Relaxed structures: amorphous Hf62Ge31Si7 oxide

A learned potential made each cell by melting and quenching, and DFT then relaxed it at 0 K.

A cell of the glass, with its volume free (Ge10Hf21O66Si2), relaxed in r2SCAN+rVV10:
99
Lattice="10.8933 0 0 0 10.8933 0 0 0 10.8933" pbc="T T T"
O 6.219 0.429 0.418
O 3.631 5.762 0.431
O 8.614 10.132 0.379
O 0.967 4.37 0.6
Ge 6.557 7.517 0.625
O 5.175 8.735 0.701
O 2.323 8.532 0.95
Ge 9.6 8.502 1.014
O 5.646 4.065 1.141
O 8.647 3.801 1.152
Hf 2.038 6.519 1.214
O 10.829 7.068 1.276
O 0.967 1.468 1.362
Hf 4.902 2.012 1.364
O 8.153 7.561 1.383
Ge 7.578 0.296 1.588
Hf 10.061 5.203 1.739
O 4.018 0.265 2.037
O 5.838 6.571 2.033
O 9.14 1.065 2.144
Hf 3.842 9.279 2.122
O 3.405 2.973 2.166
O 10.425 9.425 2.213
O 6.748 1.829 2.413
Si 5.867 4.979 2.438
Hf 1.505 3.056 2.465
O 1.333 5.277 2.802
O 10.356 3.492 2.898
O 7.579 10.055 2.997
Hf 8.501 2.784 3.149
O 2.961 7.314 3.128
O 7.276 4.542 3.21
O 9.499 6.112 3.342
O 5.163 8.802 3.554
Hf 9.709 10.553 3.647
O 4.825 4.994 3.68
Hf 4.804 6.888 4.275
O 1.638 2.653 4.389
Ge 8.233 5.658 4.441
O 7.006 6.94 4.399
Hf 1.644 6.345 4.508
O 0.594 10.664 4.574
O 8.895 1.346 4.652
Hf 6.839 9.065 4.698
O 8.89 9.197 5.005
O 0.614 7.884 5.142
O 8.689 4.03 5.215
O 3.278 6.452 5.623
Ge 1.317 9.548 5.699
O 0.945 4.826 5.814
O 9.214 6.359 5.826
O 3.003 9.285 5.786
Si 1.329 3.159 5.851
O 6.452 10.601 5.874
O 5.516 7.865 6.016
O 10.763 2.763 6.501
Hf 9.762 8.183 6.526
Hf 8.986 1.826 6.565
O 6.886 2.181 6.883
O 2.444 2.719 6.888
Hf 9.98 4.808 6.878
O 0.223 9.529 7.082
Hf 3.75 7.821 7.19
Ge 6.126 0.592 7.291
O 7.143 5.5 7.48
O 9.156 0.322 7.72
O 8.206 8.485 7.763
O 8.693 3.498 7.865
Ge 6.759 3.807 7.855
O 10.352 6.643 7.911
O 4.549 0.735 7.994
O 4.985 3.689 8.001
O 2.257 8.39 8.281
O 5.134 8.887 8.29
O 4.631 6.366 8.394
Hf 6.458 7.247 8.38
Hf 3.525 2.39 8.511
O 6.884 0.051 8.802
O 10.809 4.367 8.895
O 2.886 4.387 9.142
Hf 8.648 9.94 9.202
O 1.574 2.199 9.641
O 6.906 3.673 9.646
Ge 10.56 6.664 9.657
Ge 1.357 3.995 9.807
Hf 5.298 10.069 9.917
O 7.004 8.613 9.975
Hf 1.787 9.152 9.971
O 0.324 10.545 9.976
Hf 8.863 3.699 10.08
Hf 4.808 4.771 10.083
O 1.354 6.781 10.08
O 9.966 8.343 10.06
O 3.336 10.337 10.128
O 9.732 1.935 10.21
O 6.35 6.256 10.259
O 4.382 2.582 10.375
O 9.4 5.655 10.524
Ge 0.376 1.246 10.655

A cell of the glass, with its volume free (Ge10Hf20O66Si3), relaxed in r2SCAN+rVV10:
99
Lattice="10.9834 0 0 0 10.9834 0 0 0 10.9834" pbc="T T T"
O 0.63 2.4 0.023
O 3.326 5.059 0.239
O 2.721 7.775 0.159
O 8.825 2.465 0.304
O 1.991 10.749 0.329
O 8.1 9.784 0.399
Ge 8.536 0.572 0.59
Hf 1.097 8.95 0.56
Hf 3.849 0.355 0.696
O 10.71 7.119 0.712
Hf 6.466 8.503 0.671
Ge 3.701 6.507 1.113
O 10.127 0.541 1.439
O 0.982 4.379 1.546
O 9.391 4.845 1.508
O 5.305 7.012 1.45
O 7.068 0.913 1.623
Hf 10.311 2.943 1.612
O 3.379 1.955 1.79
Ge 9.974 6.327 2.207
O 4.244 10.117 2.231
O 0.461 9.075 2.406
O 2.744 6.562 2.563
O 8.688 7.355 2.694
O 6.622 8.979 2.754
Ge 1.633 5.284 2.937
O 0.717 2.033 2.993
O 9.096 2.097 3.207
Ge 2.459 2.375 3.214
Ge 7.473 1.163 3.327
Si 5.253 9.657 3.407
O 0.187 6.145 3.475
Hf 10.475 0.419 3.56
O 2.52 4.055 3.78
O 8.511 10.682 3.757
Si 0.87 8.986 3.975
O 6.367 2.393 4.061
Hf 8.286 8.647 4.142
O 5.82 0.034 4.161
O 1.354 10.54 4.192
O 4.561 8.634 4.423
O 3.081 1.577 4.625
O 1.875 7.922 4.557
O 10.318 9.042 4.651
O 10.243 4.204 5.217
O 7.566 4.95 5.178
Ge 7.093 3.308 5.447
O 10.625 0.853 5.516
Hf 4.849 1.227 5.591
O 9.07 7.12 5.683
O 7.078 8.904 5.654
O 8.218 2.078 5.929
Hf 3.234 8.67 5.873
Ge 9.153 5.363 5.974
O 3.516 10.621 6.112
Hf 1.606 0.409 6.267
Hf 10.09 2.608 6.434
O 5.632 3.063 6.393
O 1.182 2.482 6.496
O 1.243 9.323 6.624
O 2.605 4.568 6.75
O 0.196 6.323 6.782
Hf 10.484 8.308 6.778
O 3.573 2.054 7.168
O 2.926 7.123 7.183
Ge 6.582 8.338 7.181
O 5.616 0.617 7.393
Si 2.376 3.092 7.374
Ge 1.704 5.875 7.422
O 4.847 8.618 7.39
O 9.03 4.348 7.483
O 9.395 9.722 7.532
O 6.957 6.687 7.583
O 1.36 0.464 8.245
O 10.307 2.166 8.429
Hf 5.278 2.533 8.462
O 6.935 9.378 8.613
O 9.909 7.551 8.779
Hf 5.027 10.329 8.826
O 7.148 2.399 8.916
O 5.154 4.479 8.907
O 2.226 3.22 8.966
Hf 3.39 7.614 9.142
O 3.205 9.512 9.081
O 1.841 6.053 9.198
Hf 6.412 5.893 9.287
Hf 8.846 3.19 9.359
Hf 8.896 9.325 9.417
O 9.129 0.413 9.836
Hf 0.283 0.764 9.789
O 4.513 1.152 9.842
O 10.629 4.619 9.899
O 5.185 7.352 9.889
O 8.005 4.957 9.996
O 10.899 9.628 10.149
Hf 9.566 6.253 10.226
Hf 1.574 4.267 10.49
O 7.813 7.468 10.463
O 5.344 9.944 10.849

A cell of the glass, with its volume free (Ge11Hf21O68Si2), relaxed in r2SCAN+rVV10:
102
Lattice="10.9019 0 0 0 10.9019 0 0 0 10.9019" pbc="T T T"
O 3.207 10.17 0.21
O 7.053 6.108 0.305
O 10.867 8.623 0.412
O 4.571 3.142 0.685
Si 0.86 7.299 0.76
O 3.926 5.502 0.883
O 7.473 0.998 0.985
Hf 8.441 4.694 0.958
O 1.613 4.002 1.104
O 2.391 7.783 1.077
O 0.463 1.132 1.239
Hf 2.554 0.642 1.445
O 4.903 7.89 1.468
Hf 6.116 2.233 1.634
Hf 6.934 7.741 1.631
Hf 10.409 10.321 1.598
Ge 3.245 3.892 1.652
O 4.739 0.661 1.936
O 9.765 3.354 1.9
O 8.667 6.519 2.232
O 7.028 4.044 2.323
O 1.383 10.001 2.319
Ge 4.237 6.452 2.384
O 0.509 7.075 2.382
O 2.812 2.389 2.742
Ge 2.098 8.395 2.831
O 9.306 0.577 2.872
O 6.843 9.286 2.879
O 4.11 4.638 3.138
O 5.915 6.331 3.105
O 9.581 8.965 3.063
Ge 9.768 2.262 3.289
Ge 9.881 7.231 3.313
O 3.599 9.251 3.327
O 2.948 6.86 3.503
Hf 5.234 10.409 3.475
Ge 5.875 4.494 3.61
O 5.661 2.629 3.685
O 1.529 4.619 4.047
O 0.408 1.985 4.052
O 6.8 0.527 4.162
Ge 1.844 2.941 4.162
Hf 8.439 10.223 4.375
O 8.602 2.641 4.515
O 1.422 8.452 4.542
O 3.65 0.295 4.77
O 10.351 6.528 4.799
O 6.474 4.419 5.242
Hf 1.413 6.222 5.185
O 7.958 8.489 5.292
Hf 6.882 2.236 5.372
O 5.171 9.009 5.437
Hf 3.089 9.223 5.44
O 10.04 10.764 5.461
O 2.543 2.604 5.74
Ge 6.547 8.244 6.229
O 7.689 0.453 6.383
Ge 3.453 1.166 6.367
O 3.935 4.805 6.439
O 2.765 7.47 6.488
O 5.239 1.233 6.618
O 1.131 5.191 6.842
Ge 9.431 0.486 6.967
O 6.429 6.697 7.014
O 2.789 10.469 7.008
Hf 5.772 4.758 7.163
O 6.979 3.062 7.299
O 9.663 2.066 7.567
Hf 2.679 3.976 7.783
O 9.388 4.781 7.769
O 6.663 8.999 7.862
Hf 6.281 0.104 7.986
O 3.006 1.852 8.022
O 9.238 10.056 8.058
Ge 2.349 7.338 8.206
O 0.574 7.58 8.268
Hf 8.511 3.333 8.691
O 4.559 4.033 8.785
Hf 0.004 5.505 8.772
O 6.931 5.135 8.891
O 2.486 5.762 8.888
O 0.98 3.664 9.096
Hf 7.106 7.2 9.138
O 3.065 8.657 9.055
Hf 2.691 0.092 9.187
O 0.858 10.375 9.204
O 4.826 10.49 9.213
O 7.428 1.018 9.266
O 9.056 7.344 9.286
Hf 10.31 9.013 9.294
O 5.061 6.862 9.662
O 9.486 1.981 10.269
O 9.653 4.425 10.291
Hf 5.424 4.83 10.365
Hf 4.545 8.707 10.458
Si 8.386 0.831 10.568
O 2.26 1.618 10.601
O 0.506 6.168 10.671
O 6.674 8.658 10.703
O 7.057 3.476 10.837
O 9.206 10.335 10.799
Hf 0.431 2.852 10.879

A cell of the glass, with its volume free (Ge10Hf21O66Si2), relaxed in r2SCAN+rVV10:
99
Lattice="10.7387 0 0 0 10.7387 0 0 0 10.7387" pbc="T T T"
O 8.536 4.943 0.032
O 9.91 9.209 0.065
Hf 4.571 2.316 0.189
O 1.938 9.484 0.2
O 5.846 3.946 0.37
O 8.211 2.343 0.745
O 5.629 8.036 0.653
Hf 5.798 5.912 0.815
Hf 9.219 0.314 0.898
Hf 1.34 2.223 0.995
O 3.032 3.422 1.089
O 0.521 4.306 1.075
Hf 0.456 8.239 1.363
Hf 3.325 10.422 1.491
Hf 9.369 3.725 1.658
O 4.881 1.342 1.862
O 7.469 10.239 1.876
O 10.269 1.958 1.965
O 4.349 5.797 1.963
Ge 6.476 8.766 2.127
O 7.144 7.028 2.159
O 1.91 6.739 2.348
O 10.381 9.982 2.281
O 2.026 0.909 2.477
O 9.896 7.26 2.468
O 4.903 9.628 2.455
Hf 2.69 4.775 2.614
O 2.101 9.057 2.851
O 8.561 4.798 3.058
Ge 8.558 6.535 3.26
Hf 5.927 0.448 3.423
O 3.946 3.529 3.531
O 1.196 3.716 3.652
Si 2.461 7.543 3.729
Hf 0.784 10.491 3.813
O 6.615 9 4.021
O 6.404 2.526 4.157
O 6.025 5.483 4.312
O 3.954 7.931 4.314
Ge 5.284 3.93 4.463
O 2.756 5.799 4.534
O 0.116 1.384 4.647
O 4.578 0.403 4.768
O 7.645 0.44 4.811
O 8.16 7.155 4.804
O 1.236 7.626 4.855
O 10.136 9.531 5.024
Ge 1.125 2.7 5.054
Hf 5.652 7.268 5.069
Ge 7.457 2.014 5.546
Hf 8.233 9.201 5.583
O 8.553 3.301 5.675
O 1.894 10.068 5.652
O 2.659 2.211 5.894
O 10.725 5.495 5.937
Ge 1.654 5.957 5.935
O 4.925 3.8 6.155
Hf 3.415 0.373 6.342
Hf 0.607 8.725 6.531
O 6.779 8.12 6.55
O 0.487 3.066 6.716
O 4.981 6.532 6.933
O 6.43 1.933 7.047
Hf 9.566 4.265 7.084
O 9.485 8.265 7.142
O 2.498 4.878 7.232
O 1.922 7.273 7.219
O 8.071 10.375 7.324
Si 5.461 3.261 7.55
O 4.791 10.557 7.588
Hf 2.156 2.946 7.921
O 8.42 5.742 7.989
Hf 6.706 6.858 8.119
O 2.181 0.848 8.18
O 6.394 4.303 8.321
Hf 3.479 6.446 8.37
Hf 6.507 0.185 8.477
O 4.149 2.878 8.455
O 8.956 2.975 8.521
O 0.462 9.67 8.455
O 10.662 5.146 8.811
O 6.356 8.852 8.913
Hf 9.173 9.303 8.924
O 3.517 8.329 9.042
O 6.146 1.822 9.637
Ge 9.362 6.126 9.628
O 5.315 6.379 9.574
O 8.288 7.53 9.607
Ge 1.506 10.681 9.598
O 1.401 3.265 9.722
Hf 7.54 3.278 9.792
O 8.177 0.069 9.851
Ge 4.915 8.818 9.933
O 2.656 5.684 10.03
Ge 1.071 5.036 10.211
O 0.253 0.894 10.489
O 0.098 6.668 10.646
O 4.742 10.422 10.551
O 2.79 1.138 10.714

A cell of the glass, with its volume free (Ge10Hf20O66Si3), relaxed in r2SCAN+rVV10:
99
Lattice="10.7205 0 0 0 10.7205 0 0 0 10.7205" pbc="T T T"
O 0.581 10.088 0.094
Si 3.253 3.745 0.175
Hf 0.355 5.183 0.304
O 3.187 0.281 0.647
O 10.552 3.23 0.665
Hf 7.458 8.956 1.05
O 6.245 10.561 1.085
O 2.018 5.698 1.34
Hf 10.093 0.293 1.435
O 8.265 7.055 1.526
O 3.025 3.226 1.664
O 5.857 3.476 1.675
Hf 4.429 9.799 1.73
Hf 6.653 1.665 1.835
O 3.508 7.822 1.813
O 8.704 1.725 1.963
O 10.147 5.28 2.096
O 6.028 8.378 2.31
O 0.742 1.245 2.487
O 8.786 9.794 2.503
O 4.533 1.036 2.654
Hf 10.019 3.244 2.669
Ge 2.22 5.124 2.995
Hf 2.731 1.863 3.122
O 3.988 5.32 3.096
O 6.399 5.873 3.231
O 8.298 4.091 3.348
Hf 8.542 6.035 3.327
O 1.256 3.686 3.38
Hf 4.765 7.222 3.39
Hf 5.618 4.112 3.664
O 9.974 7.735 3.739
O 4.159 9.291 3.802
O 6.675 2.229 3.996
O 1.863 6.446 4.108
O 9.631 2.136 4.532
O 3.679 3.271 4.452
Hf 8.664 9.176 4.469
O 6.834 9.811 4.796
Ge 0.406 6.992 4.908
O 7.712 7.251 4.877
O 2.059 1.254 5.001
O 10.025 5.569 5.072
Ge 5.138 9.915 5.143
Ge 7.961 2.197 5.192
O 4.728 7.192 5.326
O 4.64 0.831 5.442
O 10.021 10.389 5.362
O 5.817 4.656 5.792
Hf 0.292 1.454 5.883
O 0.989 8.325 5.9
Ge 2.839 3.581 6.019
O 1.033 3.477 6.089
O 8.262 3.729 6.075
O 7.77 1.112 6.519
O 3.024 5.184 6.611
Ge 7.8 7.236 6.638
O 9.073 8.435 6.573
Hf 3.256 0.528 6.83
O 4.445 9.448 6.766
Hf 10.107 4.466 6.92
Ge 10.65 9.43 6.858
Hf 4.599 6.248 7.033
O 1.249 10.708 7.042
O 3.354 2.457 7.237
Ge 6.906 4.335 7.17
O 0.262 6.281 7.26
O 8.221 5.698 7.439
O 6.33 7.655 7.421
O 10.124 2.356 7.592
O 9.617 10.495 8.098
O 7.099 3.005 8.343
O 5.69 4.985 8.36
Hf 7.967 1.113 8.557
O 0.256 8.75 8.623
O 3.987 7.272 8.66
Hf 5.296 9.048 8.671
O 4.01 0.137 8.784
Ge 0.314 7.01 8.789
O 6.758 10.354 8.752
O 10.439 4.484 8.982
O 1.851 1.395 9.361
Hf 0.301 2.578 9.476
Si 10.189 10.048 9.617
O 1.585 6.702 9.919
Si 3.292 1.014 9.959
O 9.688 1.095 10.07
O 4.121 2.513 10.136
Hf 6.096 3.718 10.106
O 1.883 3.956 10.08
O 9.786 6.69 10.085
O 6.93 7.731 10.104
O 6.977 1.974 10.521
O 7.664 4.838 10.548
O 4.541 8.785 10.55
O 8.925 9.529 10.523
Ge 8.057 6.49 10.556
O 4.284 5.026 10.684
Hf 3.465 6.984 10.672

A cell of the glass, with its volume free (Ge11Hf21O68Si2), relaxed in r2SCAN+rVV10:
102
Lattice="10.8738 0 0 0 10.8738 0 0 0 10.8738" pbc="T T T"
O 9.543 9.238 0.004
O 2.705 5.54 0.237
Ge 6.703 3.235 0.392
O 4.033 10.432 0.383
Hf 3.142 3.55 0.54
O 5.172 4.151 0.47
Hf 5.951 6.14 0.478
Ge 2.873 7.268 0.726
O 9.573 2.201 0.84
O 1.311 3.077 0.907
O 6.938 9.805 0.877
O 7.488 4.689 1.071
O 6.707 1.781 1.258
O 1.014 10.401 1.325
Hf 5.355 0.337 1.668
O 4.042 2.045 1.739
O 4.671 6.523 1.957
O 7.329 6.952 1.99
Hf 10.829 3.029 2.272
O 2.762 8.063 2.274
Ge 1.884 9.556 2.51
O 3.394 4.243 2.69
Hf 7.292 8.819 2.721
O 9.484 9.17 2.814
O 9.375 4.257 3.048
O 7.67 0.143 3.139
Hf 7.695 5.245 3.065
O 5.598 9.727 3.138
O 10.505 1.233 3.282
O 5.803 4.187 3.336
O 0.807 4.927 3.286
Ge 4.51 2.817 3.361
O 3.051 10.622 3.356
Ge 9.359 10.856 3.359
Ge 4.731 5.707 3.489
O 5.269 1.278 3.724
O 1.355 2.601 3.937
O 1.076 9.157 4.031
Ge 2.232 4.196 4.183
O 6.172 6.497 4.29
O 9.103 6.739 4.253
O 3.359 5.929 4.524
Hf 10.159 8.483 4.734
O 7.646 8.947 4.717
Hf 6.495 0.188 4.89
O 7.497 1.998 4.898
O 3.661 3.203 4.944
Hf 10.353 5.12 4.919
Ge 2.923 10.057 5.006
O 7.961 4.729 5.137
O 9.789 10.552 5.141
Hf 0.34 1.515 5.386
O 9.875 3.097 5.421
Si 8.216 3.181 5.656
O 1.395 4.765 5.71
Hf 7.486 7.079 5.736
O 0.519 7.159 5.739
O 3.161 8.468 5.829
O 4.572 10.331 5.819
O 1.692 10.781 5.995
Hf 2.47 6.478 6.3
O 6.021 8.282 6.532
O 9.184 8.271 6.603
O 7.294 0.236 6.816
O 1.645 2.246 6.834
Si 4.505 8.874 6.833
O 9.832 5.444 6.94
O 5.312 2.31 7.124
O 10.391 0.895 7.202
O 7.969 3.195 7.245
O 3.555 4.97 7.19
Hf 3.49 2.961 7.339
Hf 9.038 10.283 7.482
O 7.335 6.301 7.575
O 4.112 7.333 7.646
Hf 10.587 7.176 7.894
Hf 1.379 0.496 8.046
O 1.629 6.551 8.188
Hf 6.765 1.685 8.289
O 4.813 9.554 8.328
O 10.767 9.293 8.354
Hf 8.751 4.703 8.535
Hf 6.098 7.541 8.549
O 3.224 1.223 8.551
O 7.645 9.212 8.704
Hf 3.457 5.785 9.092
O 8.611 0.807 9.154
O 10.046 3.387 9.202
O 2.316 9.953 9.211
O 5.521 5.74 9.333
O 9.555 6.363 9.314
O 3.272 3.732 9.354
Ge 4.046 10.747 9.5
O 5.591 0.863 9.646
O 7.279 3.294 9.606
O 0.385 0.813 9.814
Ge 9.827 1.857 10.021
O 7.066 7.526 10.365
Ge 7.902 9.125 10.442
Hf 0.587 9.567 10.421
O 4.237 7.432 10.47
O 1.387 7.847 10.861
